Relaxed structures from a DFT study of these cases:
- H2O adsorbed on a full inhibitor layer of bis(dimethylamino)dimethylsilane (bound by SiMe2(NMe2)2 + H* → SiC4H12N* + C2H7N; 1.7 per nm²) on amorphous HfO2 with 6.7 OH per nm²
- the reaction C4H12NOSi* + H2O → C4H13NOSi + OH* at a full inhibitor layer of bis(dimethylamino)dimethylsilane (bound by SiMe2(NMe2)2 + H* → SiC4H12N* + C2H7N; 1.7 per nm²) on amorphous HfO2 with 6.7 OH per nm²
- the reaction C4H12NSi* + H2O → C4H13NOSi + H* at a full inhibitor layer of bis(dimethylamino)dimethylsilane (bound by SiMe2(NMe2)2 + H* → SiC4H12N* + C2H7N; 1.7 per nm²) on amorphous HfO2 with 6.7 OH per nm²

They can include metastable forms and reference structures, such as a clean host or a free molecule. Learned potentials proposed many of the starting structures, and made any amorphous part.

A slab (C8H38Hf28N2O64Si2), relaxed in r2SCAN+rVV10 with the first 49 atoms held:
142
Lattice="11.0452 0 0 -0.3012 10.8186 0 0 0 32.5" pbc="T T F"
H 3.936 6.808 6
O 4.147 7.473 6.655
H 0.503 1.544 7.021
H 2.618 3.776 7.005
O 1.034 0.885 7.479
O 1.971 3.436 7.627
H 6.892 8.544 7.691
O 1.544 9.102 7.869
O 9.528 8.735 8.066
Hf 3.057 7.979 8.209
H 4.377 10.627 8.22
O 2.018 6.307 8.3
O 4.565 9.685 8.312
O 6.901 8.257 8.61
Hf -0.088 9.996 8.559
O 10.165 4.413 8.75
Hf 2.333 1.742 8.914
O 4.261 1.958 8.916
Hf 1.026 4.792 8.981
H 6.879 6.044 8.958
O 9.872 0.572 9.287
O 6.962 5.309 9.578
O 7.571 2.533 9.751
Hf 8.725 8.243 9.782
O 1.72 0.124 9.932
Hf 5.617 9.168 10.042
O 1.548 3.061 10.13
Hf 8.717 4.309 10.109
O 3.958 7.954 10.117
Hf 5.618 2.347 10.356
O 9.403 6.454 10.389
O 10.53 9.066 10.431
O 5.564 0.263 10.567
Hf 8.797 1.012 10.78
O 7.66 9.826 10.836
O 0.983 5.385 10.872
O 5.046 4.194 10.951
O 6.887 7.56 10.973
O 9.74 2.813 11.216
Hf 6.206 5.764 11.69
O 1.466 8.172 11.661
Hf 0.733 10.249 11.7
Hf -0.152 6.857 11.828
Hf 0.517 3.438 11.92
O 7.726 4.499 11.956
O 4.279 2.079 12.061
O 6.846 1.814 12.203
Hf 3.387 7.977 12.179
O 5.192 9.052 12.168
O 9.967 0.174 12.265
O 4.176 6.12 12.347
O 0.993 1.491 12.354
Hf 5.154 0.3 12.634
O 10.288 5.037 12.596
O 2.786 10.188 12.551
Hf 7.385 8.703 12.738
Hf 4.034 3.961 12.82
O 9.412 8.1 12.793
O 2.067 3.976 13.157
O 6.751 6.899 13.466
O 6.699 10.466 13.479
Hf 7.484 3.147 13.593
O 5.803 4.303 13.607
O 0.455 9.912 13.732
O 0.389 6.871 13.915
Hf 10.793 1.069 13.998
O -0.055 3.163 14.241
O 3.024 8.124 14.241
O 8.867 1.747 14.271
O 4.451 0.089 14.531
Hf 10.229 5.157 14.577
Hf 10.158 8.607 14.744
O 8.288 4.72 14.811
O 7.946 8.775 14.834
Hf 2.257 10.096 14.764
O 3.871 2.791 14.923
H 5.773 4.936 14.919
O 6.552 1.884 15.042
Hf 7.904 0.153 15.132
O 1.569 1.221 15.091
Hf 1.884 3.327 15.137
O 3.218 5.219 15.081
Hf 7.439 6.725 15.371
Hf 1.945 6.817 15.354
O 9.624 10.529 15.394
O 9.479 6.851 15.628
O 0.743 5.06 15.849
O 5.854 5.399 15.834
O 1.002 8.629 15.86
Hf 4.882 1.425 15.998
O 6.229 10.787 16.7
O 3.115 10.743 16.771
Hf 4.194 4.84 16.88
O 6.717 7.678 16.988
H 6.124 9.86 16.98
O 2.5 3.529 17.18
O 2.943 6.609 17.192
O 5.096 2.962 17.392
H 8.221 3.059 17.548
H 7.744 4.748 17.568
H 0.404 5.106 17.579
H 6.141 7.186 17.588
H 1.817 3.89 17.787
H 3.009 7.414 17.774
H 0.131 9.964 17.766
H 0.724 0.876 17.896
H 5.822 3.102 18.099
C 8.039 3.915 18.209
Si 2.502 10.5 18.279
C 0.662 10.723 18.339
O 0.487 4.869 18.53
O 5.083 5.521 18.565
H 8.976 4.172 18.717
H 5.001 9.245 18.68
N 2.931 8.868 18.84
H 0.892 5.646 18.927
N 6.955 3.608 19.147
H 3.279 1.924 19.185
H 0.991 8.222 19.334
C 3.6 0.912 19.44
H 4.692 0.892 19.404
H 7.56 1.616 19.417
H 7.773 6.747 19.378
H 4.583 7.704 19.428
C 4.299 8.758 19.358
H 0.294 10.723 19.368
Si 6.055 5.003 19.763
C 1.991 8.243 19.769
C 7.319 2.498 20.022
H 2.31 7.213 19.97
C 7.24 6.355 20.248
H 4.408 9.217 20.351
H 3.299 0.706 20.473
H 8.196 2.726 20.642
H 6.487 2.24 20.677
H 6.715 7.194 20.714
H 1.938 8.758 20.74
H 4.401 3.577 20.93
H 7.982 5.99 20.963
C 5.034 4.425 21.207
H 4.375 5.237 21.526
H 5.639 4.133 22.068

A slab (C8H38Hf28N2O64Si2), relaxed in r2SCAN+rVV10 with the first 49 atoms held:
142
Lattice="11.0452 0 0 -0.3012 10.8186 0 0 0 32.5" pbc="T T F"
H 3.936 6.808 6
O 4.147 7.473 6.655
H 0.503 1.544 7.021
H 2.618 3.776 7.005
O 1.034 0.885 7.479
O 1.971 3.436 7.627
H 6.892 8.544 7.691
O 1.544 9.102 7.869
O 9.528 8.735 8.066
Hf 3.057 7.979 8.209
H 4.377 10.627 8.22
O 2.018 6.307 8.3
O 4.565 9.685 8.312
O 6.901 8.257 8.61
Hf -0.088 9.996 8.559
O 10.165 4.413 8.75
Hf 2.333 1.742 8.914
O 4.261 1.958 8.916
Hf 1.026 4.792 8.981
H 6.879 6.044 8.958
O 9.872 0.572 9.287
O 6.962 5.309 9.578
O 7.571 2.533 9.751
Hf 8.725 8.243 9.782
O 1.72 0.124 9.932
Hf 5.617 9.168 10.042
O 1.548 3.061 10.13
Hf 8.717 4.309 10.109
O 3.958 7.954 10.117
Hf 5.618 2.347 10.356
O 9.403 6.454 10.389
O 10.53 9.066 10.431
O 5.564 0.263 10.567
Hf 8.797 1.012 10.78
O 7.66 9.826 10.836
O 0.983 5.385 10.872
O 5.046 4.194 10.951
O 6.887 7.56 10.973
O 9.74 2.813 11.216
Hf 6.206 5.764 11.69
O 1.466 8.172 11.661
Hf 0.733 10.249 11.7
Hf -0.152 6.857 11.828
Hf 0.517 3.438 11.92
O 7.726 4.499 11.956
O 4.279 2.079 12.061
O 6.846 1.814 12.203
Hf 3.387 7.977 12.179
O 5.192 9.052 12.168
O 9.967 0.174 12.264
O 4.176 6.121 12.348
O 0.994 1.491 12.355
Hf 5.153 0.299 12.635
O 10.288 5.037 12.596
O 2.786 10.188 12.55
Hf 7.385 8.703 12.739
Hf 4.034 3.96 12.821
O 9.412 8.101 12.792
O 2.067 3.978 13.156
O 6.751 6.899 13.466
O 6.698 10.466 13.48
Hf 7.484 3.148 13.593
O 5.804 4.304 13.608
O 0.455 9.912 13.732
O 0.388 6.871 13.915
Hf 10.792 1.069 13.998
O -0.055 3.163 14.242
O 3.024 8.125 14.241
O 8.866 1.747 14.271
O 4.453 0.088 14.532
Hf 10.229 5.156 14.578
Hf 10.158 8.607 14.744
O 8.288 4.72 14.813
O 7.945 8.775 14.835
Hf 2.256 10.097 14.765
O 3.87 2.789 14.915
H 5.772 4.937 14.921
O 6.551 1.884 15.041
Hf 7.903 0.153 15.133
O 1.568 1.221 15.091
Hf 1.885 3.327 15.136
O 3.218 5.22 15.082
Hf 7.439 6.725 15.372
Hf 1.944 6.817 15.352
O 9.624 10.528 15.393
O 9.479 6.851 15.629
O 5.853 5.402 15.835
O 0.743 5.059 15.85
O 1.001 8.629 15.86
Hf 4.881 1.428 15.997
O 6.227 10.789 16.7
O 3.113 10.745 16.77
Hf 4.193 4.846 16.882
O 6.719 7.678 16.991
H 6.121 9.862 16.98
O 2.507 3.525 17.176
O 2.939 6.614 17.19
O 5.104 2.97 17.388
H 8.232 3.175 17.524
H 7.757 4.862 17.633
H 0.423 5.107 17.588
H 6.138 7.188 17.589
H 1.825 3.885 17.786
H 3.001 7.422 17.77
H 0.121 9.97 17.764
H 0.72 0.881 17.879
H 5.835 3.118 18.085
C 8.048 3.995 18.228
Si 2.493 10.504 18.275
C 0.654 10.732 18.331
O 0.522 4.866 18.536
O 5.067 5.529 18.572
H 4.987 9.252 18.688
H 8.983 4.227 18.752
N 2.916 8.87 18.836
H 0.949 5.636 18.926
N 6.963 3.644 19.149
H 3.273 1.925 19.182
H 0.974 8.217 19.321
C 3.594 0.912 19.437
H 4.686 0.893 19.399
H 7.593 1.655 19.386
H 4.568 7.706 19.426
C 4.282 8.759 19.36
H 0.285 10.742 19.359
H 7.696 6.812 19.458
Si 6.027 5.007 19.778
C 1.972 8.243 19.76
C 7.341 2.524 20.004
H 2.295 7.215 19.965
C 7.173 6.375 20.312
H 4.386 9.214 20.356
H 3.295 0.707 20.47
H 8.216 2.754 20.627
H 6.513 2.245 20.655
H 1.911 8.759 20.731
H 6.624 7.181 20.806
H 4.391 3.52 20.895
H 7.924 6.005 21.016
C 4.993 4.382 21.194
H 4.305 5.17 21.508
H 5.59 4.099 22.063

A slab (C8H36Hf28N2O63Si2), relaxed in r2SCAN+rVV10 with the first 49 atoms held:
139
Lattice="11.0452 0 0 -0.3012 10.8186 0 0 0 32.5" pbc="T T F"
H 3.936 6.808 6
O 4.147 7.473 6.655
H 0.503 1.544 7.021
H 2.618 3.776 7.005
O 1.034 0.885 7.479
O 1.971 3.436 7.627
H 6.892 8.544 7.691
O 1.544 9.102 7.869
O 9.528 8.735 8.066
Hf 3.057 7.979 8.209
H 4.377 10.627 8.22
O 2.018 6.307 8.3
O 4.565 9.685 8.312
O 6.901 8.257 8.61
Hf -0.088 9.996 8.559
O 10.165 4.413 8.75
Hf 2.333 1.742 8.914
O 4.261 1.958 8.916
Hf 1.026 4.792 8.981
H 6.879 6.044 8.958
O 9.872 0.572 9.287
O 6.962 5.309 9.578
O 7.571 2.533 9.751
Hf 8.725 8.243 9.782
O 1.72 0.124 9.932
Hf 5.617 9.168 10.042
O 1.548 3.061 10.13
Hf 8.717 4.309 10.109
O 3.958 7.954 10.117
Hf 5.618 2.347 10.356
O 9.403 6.454 10.389
O 10.53 9.066 10.431
O 5.564 0.263 10.567
Hf 8.797 1.012 10.78
O 7.66 9.826 10.836
O 0.983 5.385 10.872
O 5.046 4.194 10.951
O 6.887 7.56 10.973
O 9.74 2.813 11.216
Hf 6.206 5.764 11.69
O 1.466 8.172 11.661
Hf 0.733 10.249 11.7
Hf -0.152 6.857 11.828
Hf 0.517 3.438 11.92
O 7.726 4.499 11.956
O 4.279 2.079 12.061
O 6.846 1.814 12.203
Hf 3.387 7.977 12.179
O 5.192 9.052 12.168
O 9.966 0.171 12.264
O 4.179 6.118 12.343
O 0.995 1.487 12.351
O 2.79 10.184 12.548
Hf 5.15 0.298 12.633
O 10.293 5.038 12.599
Hf 7.385 8.704 12.738
Hf 4.038 3.972 12.81
O 9.41 8.101 12.789
O 2.076 3.956 13.151
O 6.749 6.897 13.464
O 6.694 10.465 13.484
Hf 7.491 3.142 13.596
O 5.803 4.289 13.608
O 0.457 9.91 13.732
O 0.384 6.876 13.916
Hf 10.795 1.066 13.996
O -0.058 3.157 14.225
O 3.02 8.12 14.24
O 8.867 1.739 14.269
O 4.444 0.102 14.531
Hf 10.237 5.158 14.585
Hf 10.16 8.602 14.743
O 8.292 4.711 14.815
O 7.948 8.774 14.831
Hf 2.255 10.085 14.765
H 5.791 4.915 14.91
O 3.876 2.804 15.002
Hf 7.908 0.146 15.135
O 1.57 1.222 15.09
O 6.561 1.885 15.065
Hf 1.882 3.325 15.124
O 3.231 5.223 15.052
Hf 7.438 6.721 15.366
Hf 1.941 6.803 15.363
O 9.628 10.525 15.394
O 9.475 6.849 15.628
O 0.762 5.047 15.826
O 5.873 5.373 15.83
O 1.003 8.626 15.859
Hf 4.894 1.398 16.016
O 6.235 10.762 16.704
O 3.115 10.723 16.776
Hf 4.201 4.818 16.852
O 6.69 7.683 16.966
H 6.134 9.829 16.972
O 2.427 3.604 17.209
O 2.972 6.591 17.174
O 5.03 2.927 17.438
H 1.707 4.162 17.534
H 7.643 4.495 17.463
H 6.118 7.182 17.563
H 8.154 2.83 17.669
H 0.73 0.874 17.836
H 3.012 7.383 17.774
H 0.104 9.967 17.754
H 5.722 3.041 18.172
C 7.964 3.767 18.208
Si 2.482 10.479 18.276
C 0.644 10.732 18.311
O 5.109 5.51 18.527
H 8.909 4.104 18.657
H 4.963 9.212 18.729
N 2.888 8.845 18.838
H 3.25 1.897 19.214
N 6.913 3.564 19.207
H 7.869 6.664 19.28
H 0.929 8.214 19.283
H 0.264 10.768 19.336
H 4.663 0.864 19.438
C 4.242 8.723 19.387
C 3.57 0.881 19.457
H 4.52 7.668 19.456
H 7.55 1.612 19.638
Si 6.065 5.025 19.745
C 1.919 8.215 19.738
H 2.21 7.174 19.918
C 7.295 2.536 20.168
C 7.299 6.357 20.16
H 4.331 9.173 20.387
H 3.254 0.656 20.482
H 6.799 7.25 20.546
H 1.858 8.716 20.716
H 6.47 2.321 20.846
H 8.172 2.826 20.765
H 8.005 6.017 20.923
H 4.385 3.713 21.009
C 5.039 4.562 21.226
H 4.401 5.408 21.492
H 5.641 4.315 22.103

A slab (C4H25Hf28NO63Si), relaxed in r2SCAN+rVV10 with the first 49 atoms held:
122
Lattice="11.0452 0 0 -0.3012 10.8186 0 0 0 32.5" pbc="T T F"
H 3.936 6.808 6
O 4.147 7.473 6.655
H 0.503 1.544 7.021
H 2.618 3.776 7.005
O 1.034 0.885 7.479
O 1.971 3.436 7.627
H 6.892 8.544 7.691
O 1.544 9.102 7.869
O 9.528 8.735 8.066
Hf 3.057 7.979 8.209
H 4.377 10.627 8.22
O 2.018 6.307 8.3
O 4.565 9.685 8.312
O 6.901 8.257 8.61
Hf -0.088 9.996 8.559
O 10.165 4.413 8.75
Hf 2.333 1.742 8.914
O 4.261 1.958 8.916
Hf 1.026 4.792 8.981
H 6.879 6.044 8.958
O 9.872 0.572 9.287
O 6.962 5.309 9.578
O 7.571 2.533 9.751
Hf 8.725 8.243 9.782
O 1.72 0.124 9.932
Hf 5.617 9.168 10.042
O 1.548 3.061 10.13
Hf 8.717 4.309 10.109
O 3.958 7.954 10.117
Hf 5.618 2.347 10.356
O 9.403 6.454 10.389
O 10.53 9.066 10.431
O 5.564 0.263 10.567
Hf 8.797 1.012 10.78
O 7.66 9.826 10.836
O 0.983 5.385 10.872
O 5.046 4.194 10.951
O 6.887 7.56 10.973
O 9.74 2.813 11.216
Hf 6.206 5.764 11.69
O 1.466 8.172 11.661
Hf 0.733 10.249 11.7
Hf -0.152 6.857 11.828
Hf 0.517 3.438 11.92
O 7.726 4.499 11.956
O 4.279 2.079 12.061
O 6.846 1.814 12.203
Hf 3.387 7.977 12.179
O 5.192 9.052 12.168
O 9.957 0.164 12.265
O 0.984 1.478 12.342
O 4.177 6.114 12.338
O 2.795 10.179 12.549
Hf 5.15 0.3 12.636
O 10.296 5.034 12.595
Hf 7.382 8.699 12.74
Hf 4.033 3.997 12.783
O 9.407 8.097 12.784
O 2.088 3.885 13.154
O 6.741 6.887 13.466
O 6.687 10.459 13.487
Hf 7.481 3.131 13.609
O 5.781 4.257 13.625
O 0.457 9.905 13.727
O 0.382 6.871 13.908
Hf 10.792 1.063 13.991
O -0.063 3.152 14.23
O 3.028 8.116 14.235
O 8.864 1.732 14.263
O 4.424 0.145 14.534
Hf 10.231 5.152 14.582
Hf 10.16 8.593 14.739
O 8.283 4.707 14.805
O 7.947 8.765 14.828
Hf 2.25 10.084 14.765
H 5.794 4.897 14.948
O 3.207 5.192 15.013
Hf 7.916 0.133 15.134
O 1.575 1.214 15.083
O 6.561 1.856 15.081
O 3.892 2.834 15.233
Hf 1.873 3.323 15.152
Hf 7.432 6.703 15.371
Hf 1.948 6.792 15.355
O 9.633 10.517 15.389
O 9.47 6.842 15.62
O 0.756 5.048 15.819
O 1.004 8.615 15.846
O 5.874 5.357 15.86
Hf 4.926 1.336 16.077
O 6.243 10.681 16.692
Hf 4.185 4.72 16.821
O 3.118 10.67 16.784
H 6.174 9.735 16.931
O 6.676 7.694 16.954
O 3.002 6.572 17.133
O 2.372 3.594 17.238
O 5.098 2.861 17.521
H 1.683 4.152 17.617
H 6.156 7.173 17.578
H 3.066 7.354 17.743
H 0.648 0.627 17.781
H 0.139 9.702 17.844
Si 2.483 10.408 18.283
C 0.636 10.542 18.326
H 5.463 3.003 18.399
O 4.872 5.263 18.624
H 5.032 9.336 18.681
N 2.997 8.805 18.855
H 3.147 1.861 19.188
H 4.463 5.895 19.214
H 4.755 7.775 19.437
H 1.092 8.092 19.403
C 4.371 8.798 19.36
H 0.275 10.637 19.353
C 3.491 0.86 19.458
H 4.584 0.873 19.482
C 2.1 8.153 19.811
H 2.444 7.13 20.006
H 4.454 9.254 20.356
H 3.148 0.648 20.475
H 2.059 8.674 20.78

A slab (C4H25Hf28NO63Si), relaxed in r2SCAN+rVV10 with the first 49 atoms held:
122
Lattice="11.0452 0 0 -0.3012 10.8186 0 0 0 32.5" pbc="T T F"
H 3.936 6.808 6
O 4.146 7.474 6.655
H 0.503 1.544 7.021
H 2.618 3.776 7.005
O 1.034 0.885 7.479
O 1.971 3.436 7.627
H 6.892 8.544 7.691
O 1.544 9.102 7.87
O 9.528 8.735 8.066
Hf 3.057 7.979 8.209
H 4.377 10.627 8.22
O 2.018 6.307 8.3
O 4.565 9.685 8.312
O 6.901 8.256 8.61
Hf -0.088 9.996 8.558
O 10.165 4.413 8.75
Hf 2.333 1.742 8.914
O 4.261 1.958 8.916
Hf 1.026 4.792 8.981
H 6.879 6.044 8.958
O 9.872 0.572 9.287
O 6.962 5.309 9.578
O 7.57 2.533 9.751
Hf 8.725 8.243 9.782
O 1.72 0.124 9.932
Hf 5.617 9.168 10.042
O 1.548 3.061 10.13
Hf 8.717 4.309 10.109
O 3.958 7.954 10.117
Hf 5.618 2.347 10.356
O 9.403 6.454 10.39
O 10.53 9.066 10.431
O 5.564 0.263 10.567
Hf 8.797 1.012 10.78
O 7.66 9.826 10.836
O 0.983 5.385 10.872
O 5.046 4.194 10.951
O 6.887 7.56 10.973
O 9.74 2.813 11.216
Hf 6.206 5.764 11.69
O 1.466 8.172 11.661
Hf 0.732 10.249 11.7
Hf -0.152 6.857 11.828
Hf 0.517 3.438 11.92
O 7.726 4.499 11.956
O 4.279 2.08 12.061
O 6.846 1.814 12.203
Hf 3.387 7.977 12.179
O 5.192 9.052 12.168
O 9.957 0.164 12.267
O 0.981 1.477 12.343
O 4.173 6.113 12.329
O 2.798 10.179 12.549
Hf 5.145 0.3 12.634
O 10.298 5.032 12.595
Hf 7.381 8.701 12.742
Hf 4.026 4.005 12.772
O 9.405 8.095 12.784
O 2.087 3.867 13.16
O 6.736 6.887 13.464
O 6.68 10.459 13.494
Hf 7.481 3.126 13.61
O 5.776 4.243 13.611
O 0.458 9.906 13.73
O 0.38 6.871 13.907
Hf 10.794 1.063 13.995
O -0.065 3.151 14.24
O 3.032 8.119 14.235
O 8.862 1.725 14.262
O 4.413 0.171 14.534
Hf 10.23 5.151 14.581
Hf 10.159 8.59 14.74
O 8.284 4.701 14.802
O 7.947 8.765 14.828
Hf 2.249 10.084 14.769
H 5.795 4.876 14.918
O 3.212 5.193 14.992
Hf 7.915 0.129 15.14
O 1.582 1.217 15.086
O 6.564 1.862 15.102
Hf 1.876 3.329 15.164
O 3.902 2.853 15.286
Hf 7.424 6.7 15.37
Hf 1.95 6.791 15.353
O 9.634 10.515 15.392
O 9.464 6.84 15.62
O 0.758 5.051 15.816
O 5.879 5.329 15.833
O 1.004 8.612 15.846
Hf 4.928 1.329 16.09
O 6.245 10.68 16.702
Hf 4.19 4.728 16.812
O 3.128 10.651 16.788
O 6.641 7.668 16.944
H 6.167 9.737 16.949
O 2.987 6.532 17.127
O 2.367 3.622 17.256
H 6.053 7.166 17.529
O 5.073 2.857 17.575
H 1.686 4.2 17.62
H 3.078 7.296 17.757
H 0.136 9.781 17.81
H 0.713 0.698 17.852
Si 2.504 10.363 18.289
C 0.663 10.572 18.341
H 5.27 2.811 18.512
O 4.975 5.527 18.497
H 5.025 9.182 18.731
N 2.963 8.745 18.839
H 5.763 5.143 18.889
H 3.217 1.793 19.236
H 1.028 8.038 19.282
C 4.324 8.665 19.388
H 0.302 10.616 19.372
C 3.56 0.784 19.475
H 4.654 0.77 19.474
H 4.635 7.619 19.453
C 2.017 8.076 19.737
H 2.351 7.05 19.916
H 4.394 9.117 20.388
H 3.24 0.553 20.496
H 1.936 8.574 20.716

A slab (C8H38Hf28N2O64Si2), relaxed in r2SCAN+rVV10 with the first 49 atoms held:
142
Lattice="11.0452 0 0 -0.3012 10.8186 0 0 0 32.5" pbc="T T F"
H 3.936 6.808 6
O 4.147 7.473 6.655
H 0.503 1.544 7.021
H 2.618 3.776 7.005
O 1.034 0.885 7.479
O 1.971 3.436 7.627
H 6.892 8.544 7.691
O 1.544 9.102 7.869
O 9.528 8.735 8.066
Hf 3.057 7.979 8.209
H 4.377 10.627 8.22
O 2.018 6.307 8.3
O 4.565 9.685 8.312
O 6.901 8.257 8.61
Hf -0.088 9.996 8.559
O 10.165 4.413 8.75
Hf 2.333 1.742 8.914
O 4.261 1.958 8.916
Hf 1.026 4.792 8.981
H 6.879 6.044 8.958
O 9.872 0.572 9.287
O 6.962 5.309 9.578
O 7.571 2.533 9.751
Hf 8.725 8.243 9.782
O 1.72 0.124 9.932
Hf 5.617 9.168 10.042
O 1.548 3.061 10.13
Hf 8.717 4.309 10.109
O 3.958 7.954 10.117
Hf 5.618 2.347 10.356
O 9.403 6.454 10.389
O 10.53 9.066 10.431
O 5.564 0.263 10.567
Hf 8.797 1.012 10.78
O 7.66 9.826 10.836
O 0.983 5.385 10.872
O 5.046 4.194 10.951
O 6.887 7.56 10.973
O 9.74 2.813 11.216
Hf 6.206 5.764 11.69
O 1.466 8.172 11.661
Hf 0.733 10.249 11.7
Hf -0.152 6.857 11.828
Hf 0.517 3.438 11.92
O 7.726 4.499 11.956
O 4.279 2.079 12.061
O 6.846 1.814 12.203
Hf 3.387 7.977 12.179
O 5.192 9.052 12.168
O 9.967 0.174 12.265
O 4.177 6.121 12.348
O 0.993 1.491 12.355
Hf 5.153 0.299 12.635
O 10.288 5.037 12.597
O 2.786 10.188 12.551
Hf 7.385 8.704 12.738
Hf 4.034 3.961 12.821
O 9.412 8.1 12.792
O 2.067 3.977 13.157
O 6.751 6.899 13.466
O 6.698 10.466 13.48
Hf 7.484 3.147 13.593
O 5.804 4.303 13.607
O 0.455 9.911 13.732
O 0.388 6.871 13.916
Hf 10.792 1.069 13.998
O -0.056 3.162 14.243
O 3.024 8.125 14.242
O 8.867 1.747 14.272
O 4.452 0.088 14.532
Hf 10.228 5.157 14.578
Hf 10.158 8.606 14.744
O 8.287 4.72 14.813
O 7.946 8.776 14.834
Hf 2.256 10.097 14.765
O 3.872 2.792 14.921
H 5.775 4.936 14.919
O 6.551 1.885 15.042
Hf 7.904 0.153 15.133
O 1.569 1.221 15.091
Hf 1.884 3.327 15.137
O 3.218 5.22 15.081
Hf 7.438 6.727 15.371
Hf 1.944 6.817 15.354
O 9.625 10.528 15.394
O 9.478 6.851 15.629
O 0.743 5.06 15.85
O 5.855 5.4 15.834
O 1.002 8.629 15.861
Hf 4.882 1.426 15.997
O 6.228 10.787 16.701
O 3.115 10.745 16.771
Hf 4.195 4.841 16.878
O 6.71 7.684 16.984
H 6.121 9.86 16.978
O 2.502 3.527 17.177
O 2.941 6.61 17.191
O 5.097 2.964 17.392
H 8.219 3.036 17.583
H 7.723 4.718 17.554
H 0.415 5.104 17.579
H 6.133 7.193 17.583
H 0.12 10.005 17.743
H 1.82 3.888 17.786
H 3.002 7.418 17.77
H 0.733 0.911 17.902
H 5.813 3.102 18.107
C 8.027 3.908 18.22
Si 2.495 10.507 18.276
C 0.657 10.749 18.331
O 0.506 4.871 18.531
O 5.079 5.525 18.564
H 8.961 4.189 18.72
H 4.981 9.237 18.704
N 2.907 8.87 18.836
H 0.927 5.645 18.917
H 3.288 1.923 19.193
N 6.946 3.615 19.165
H 0.958 8.218 19.294
C 3.603 0.907 19.442
H 4.695 0.881 19.404
H 7.775 6.756 19.369
H 4.546 7.694 19.436
C 4.267 8.749 19.37
H 0.282 10.738 19.357
H 7.536 1.622 19.461
C 1.95 8.242 19.747
Si 6.05 5.019 19.766
H 2.27 7.212 19.952
C 7.311 2.516 20.054
C 7.238 6.373 20.24
H 4.368 9.201 20.368
H 3.303 0.698 20.474
H 6.485 2.278 20.724
H 8.199 2.747 20.658
H 6.715 7.217 20.698
H 1.878 8.754 20.718
H 4.392 3.613 20.958
H 7.977 6.011 20.96
C 5.029 4.463 21.219
H 4.373 5.282 21.526
H 5.635 4.184 22.084

A slab (C8H38Hf28N2O64Si2), relaxed in r2SCAN+rVV10 with the first 49 atoms held:
142
Lattice="11.0452 0 0 -0.3012 10.8186 0 0 0 32.5" pbc="T T F"
H 3.936 6.808 6
O 4.147 7.473 6.655
H 0.503 1.544 7.021
H 2.618 3.776 7.005
O 1.034 0.885 7.479
O 1.971 3.436 7.627
H 6.892 8.544 7.691
O 1.544 9.102 7.869
O 9.528 8.735 8.066
Hf 3.057 7.979 8.209
H 4.377 10.627 8.22
O 2.018 6.307 8.3
O 4.565 9.685 8.312
O 6.901 8.257 8.61
Hf -0.088 9.996 8.559
O 10.165 4.413 8.75
Hf 2.333 1.742 8.914
O 4.261 1.958 8.916
Hf 1.026 4.792 8.981
H 6.879 6.044 8.958
O 9.872 0.572 9.287
O 6.962 5.309 9.578
O 7.571 2.533 9.751
Hf 8.725 8.243 9.782
O 1.72 0.124 9.932
Hf 5.617 9.168 10.042
O 1.548 3.061 10.13
Hf 8.717 4.309 10.109
O 3.958 7.954 10.117
Hf 5.618 2.347 10.356
O 9.403 6.454 10.389
O 10.53 9.066 10.431
O 5.564 0.263 10.567
Hf 8.797 1.012 10.78
O 7.66 9.826 10.836
O 0.983 5.385 10.872
O 5.046 4.194 10.951
O 6.887 7.56 10.973
O 9.74 2.813 11.216
Hf 6.206 5.764 11.69
O 1.466 8.172 11.661
Hf 0.733 10.249 11.7
Hf -0.152 6.857 11.828
Hf 0.517 3.438 11.92
O 7.726 4.499 11.956
O 4.279 2.079 12.061
O 6.846 1.814 12.203
Hf 3.387 7.977 12.179
O 5.192 9.052 12.168
O 9.966 0.173 12.265
O 4.176 6.12 12.348
O 0.993 1.49 12.354
Hf 5.153 0.299 12.634
O 10.288 5.037 12.596
O 2.787 10.187 12.551
Hf 7.385 8.703 12.738
Hf 4.034 3.962 12.82
O 9.412 8.1 12.793
O 2.068 3.973 13.156
O 6.751 6.899 13.466
O 6.698 10.466 13.48
Hf 7.484 3.146 13.594
O 5.804 4.302 13.607
O 0.455 9.911 13.732
O 0.388 6.871 13.915
Hf 10.792 1.068 13.998
O -0.056 3.162 14.242
O 3.025 8.125 14.242
O 8.867 1.746 14.271
O 4.451 0.091 14.531
Hf 10.228 5.156 14.578
Hf 10.158 8.606 14.744
O 8.288 4.719 14.813
O 7.946 8.775 14.834
Hf 2.257 10.097 14.764
O 3.873 2.795 14.931
H 5.775 4.935 14.918
O 6.552 1.883 15.043
Hf 7.904 0.152 15.133
O 1.569 1.221 15.09
Hf 1.883 3.326 15.138
O 3.216 5.219 15.078
Hf 7.438 6.726 15.371
Hf 1.944 6.816 15.353
O 9.625 10.528 15.394
O 9.479 6.85 15.629
O 0.742 5.058 15.849
O 5.855 5.398 15.833
O 1.002 8.628 15.86
Hf 4.884 1.424 16
O 6.229 10.784 16.7
O 3.114 10.742 16.771
Hf 4.195 4.835 16.875
O 6.713 7.68 16.986
H 6.124 9.856 16.977
O 2.501 3.525 17.178
O 2.938 6.605 17.19
O 5.102 2.962 17.396
H 8.251 3.111 17.586
H 7.73 4.788 17.596
H 0.421 5.114 17.589
H 6.133 7.188 17.583
H 1.822 3.893 17.788
H 3.006 7.413 17.769
H 0.123 9.972 17.757
H 0.722 0.882 17.888
H 5.825 3.106 18.102
C 8.038 3.964 18.242
Si 2.494 10.5 18.276
C 0.655 10.729 18.332
O 0.535 4.899 18.542
O 5.069 5.524 18.563
H 4.989 9.251 18.694
H 8.962 4.245 18.762
N 2.918 8.866 18.835
H 1 5.667 18.89
H 3.27 1.92 19.188
N 6.951 3.632 19.168
H 0.976 8.204 19.31
C 3.593 0.908 19.441
H 4.685 0.89 19.405
H 7.591 1.653 19.45
H 7.706 6.8 19.443
H 4.57 7.703 19.427
C 4.283 8.756 19.363
H 0.283 10.73 19.36
Si 6.022 5.011 19.777
C 1.972 8.236 19.755
C 7.328 2.532 20.049
H 2.298 7.209 19.963
C 7.176 6.376 20.3
H 4.383 9.208 20.361
H 3.291 0.699 20.472
H 6.496 2.262 20.698
H 8.197 2.779 20.675
H 1.903 8.752 20.725
H 6.631 7.191 20.783
H 4.374 3.546 20.906
H 7.922 6.009 21.01
C 4.98 4.409 21.196
H 4.294 5.206 21.497
H 5.57 4.134 22.073
